Relaxed structures: R-3m Ge4As2Te7(0001) on P-421m BaSe3(101)

4 cells of Ge4As2Te7(0001) on 1 of BaSe3(101), with [10-10] along [010]; the film is strained by +1.9% and +1.8% in the plane and −1.4% along its normal. The learned potential PET-MAD placed the film on the substrate, for up to three pairs of terminations. DFT then relaxed up to 6 Å on each side of the interface, with the rest of the substrate held and the rest of the film rigid, and the same atoms of each slab alone.

The interface (8 As, 14 Ba, 16 Ge, 42 Se and 28 Te atoms), relaxed in r2SCAN+rVV10:
108
Lattice="7.3075 0 0 0 8.4428 0 0 0 61.44" pbc="T T F"
Se 5.028 3.914 6.865
Ba 3.701 1.104 7.815
Se 0.079 0.675 8.22
Se 2.337 6.422 8.249
Se 5.891 7.321 8.587
Se 3.746 4.552 8.749
Ba 7.252 4.404 9.334
Se 1.395 1.34 10.088
Se 5.093 1.928 10.64
Ba 3.636 7.371 11.243
Se 7.298 7.068 11.886
Se 2.246 4.382 11.994
Se 5.91 5.188 12.321
Se 3.654 2.51 12.444
Ba 0 2.147 13.071
Se 1.397 7.607 13.721
Se 5.051 8.292 14.252
Ba 3.654 5.309 14.901
Se 0 4.946 15.528
Se 2.256 2.268 15.651
Se 5.91 3.07 15.981
Se 3.654 0.392 16.104
Ba 0 0.029 16.731
Se 1.397 5.489 17.381
Se 5.051 6.174 17.912
Ba 3.654 3.191 18.561
Se 0 2.828 19.188
Se 2.256 0.15 19.311
Se 5.91 0.952 19.641
Se 3.654 6.717 19.764
Ba 0 6.354 20.391
Se 1.397 3.371 21.041
Se 5.051 4.056 21.572
Ba 3.654 1.073 22.221
Se 0 0.711 22.848
Se 2.256 6.475 22.971
Se 5.91 7.277 23.301
Se 3.654 4.599 23.424
Ba 0 4.236 24.051
Se 1.397 1.253 24.701
Se 5.051 1.938 25.232
Ba 3.654 7.398 25.881
Se 0 7.036 26.508
Se 2.259 4.353 26.652
Se 5.906 5.157 26.944
Se 3.649 2.467 27.085
Ba 7.297 2.144 27.739
Se 1.416 7.584 28.339
Se 5.031 8.229 28.89
Ba 3.659 5.168 29.561
Se 0.014 4.964 30.074
Se 2.255 2.228 30.369
Se 5.947 3.142 30.727
Se 3.688 0.385 30.76
Ba 0.019 0.022 31.232
Se 1.405 5.622 31.907
Te 5.727 5.547 34.125
Te 2.222 3.291 34.184
Te 2.081 7.742 34.172
Te 5.754 1.287 34.254
As 3.137 1.192 35.732
As 6.989 3.173 35.715
As 3.371 5.245 35.703
As 6.817 7.444 35.705
Te 0.877 1.326 37.514
Te 4.586 3.438 37.501
Te 0.91 5.535 37.55
Te 4.569 7.61 37.583
Ge 5.658 1.142 39.225
Ge 2.004 3.253 39.225
Ge 5.658 5.364 39.225
Ge 2.004 7.474 39.225
Te 3.368 1.304 40.975
Te 7.022 3.415 40.975
Te 3.368 5.526 40.975
Te 7.022 7.636 40.975
Ge 0.8 1.147 42.688
Ge 4.454 3.258 42.688
Ge 0.8 5.369 42.688
Ge 4.454 7.479 42.688
Te 5.811 1.315 44.414
Te 2.157 3.426 44.414
Te 5.811 5.537 44.414
Te 2.157 7.647 44.414
Ge 3.235 1.136 46.176
Ge 6.889 3.246 46.176
Ge 3.235 5.357 46.176
Ge 6.889 7.468 46.176
Te 0.925 1.305 47.836
Te 4.579 3.415 47.836
Te 0.925 5.526 47.836
Te 4.579 7.637 47.836
Ge 5.669 1.119 49.637
Ge 2.015 3.23 49.637
Ge 5.669 5.341 49.637
Ge 2.015 7.451 49.637
Te 3.342 1.27 51.256
Te 6.996 3.381 51.256
Te 3.342 5.492 51.256
Te 6.996 7.603 51.256
As 0.766 1.041 53.11
As 4.42 3.151 53.11
As 0.766 5.262 53.11
As 4.42 7.373 53.11
Te 5.771 1.264 54.609
Te 2.117 3.374 54.609
Te 5.771 5.485 54.609
Te 2.117 7.596 54.609

The strained slab of R-3m Ge4As2Te7(0001) alone (8 As, 16 Ge and 28 Te atoms), relaxed in r2SCAN+rVV10:
52
Lattice="7.3075 0 0 0 8.4428 0 0 0 33.6" pbc="T T F"
Te 5.779 1.293 6.583
Te 2.126 3.404 6.581
Te 5.781 5.515 6.583
Te 2.127 7.625 6.581
As 3.235 1.106 8.088
As 6.89 3.216 8.088
As 3.236 5.327 8.088
As 6.891 7.439 8.089
Te 0.908 1.314 9.907
Te 4.561 3.425 9.906
Te 0.908 5.535 9.905
Te 4.561 7.646 9.905
Ge 5.662 1.136 11.601
Ge 2.009 3.246 11.601
Ge 5.662 5.357 11.601
Ge 2.009 7.468 11.601
Te 3.373 1.297 13.35
Te 7.027 3.408 13.35
Te 3.373 5.519 13.35
Te 7.027 7.63 13.35
Ge 0.804 1.141 15.063
Ge 4.458 3.251 15.063
Ge 0.804 5.362 15.063
Ge 4.458 7.473 15.063
Te 5.815 1.308 16.789
Te 2.161 3.419 16.789
Te 5.815 5.53 16.789
Te 2.161 7.641 16.789
Ge 3.24 1.129 18.551
Ge 6.894 3.24 18.551
Ge 3.24 5.35 18.551
Ge 6.894 7.461 18.551
Te 0.929 1.298 20.211
Te 4.583 3.409 20.211
Te 0.929 5.519 20.211
Te 4.583 7.63 20.211
Ge 5.673 1.113 22.012
Ge 2.02 3.223 22.012
Ge 5.673 5.334 22.012
Ge 2.02 7.445 22.012
Te 3.346 1.264 23.631
Te 7 3.374 23.631
Te 3.346 5.485 23.631
Te 7 7.596 23.631
As 0.77 1.034 25.485
As 4.424 3.145 25.485
As 0.77 5.256 25.485
As 4.424 7.366 25.485
Te 5.775 1.257 26.983
Te 2.122 3.368 26.983
Te 5.775 5.478 26.983
Te 2.122 7.589 26.983
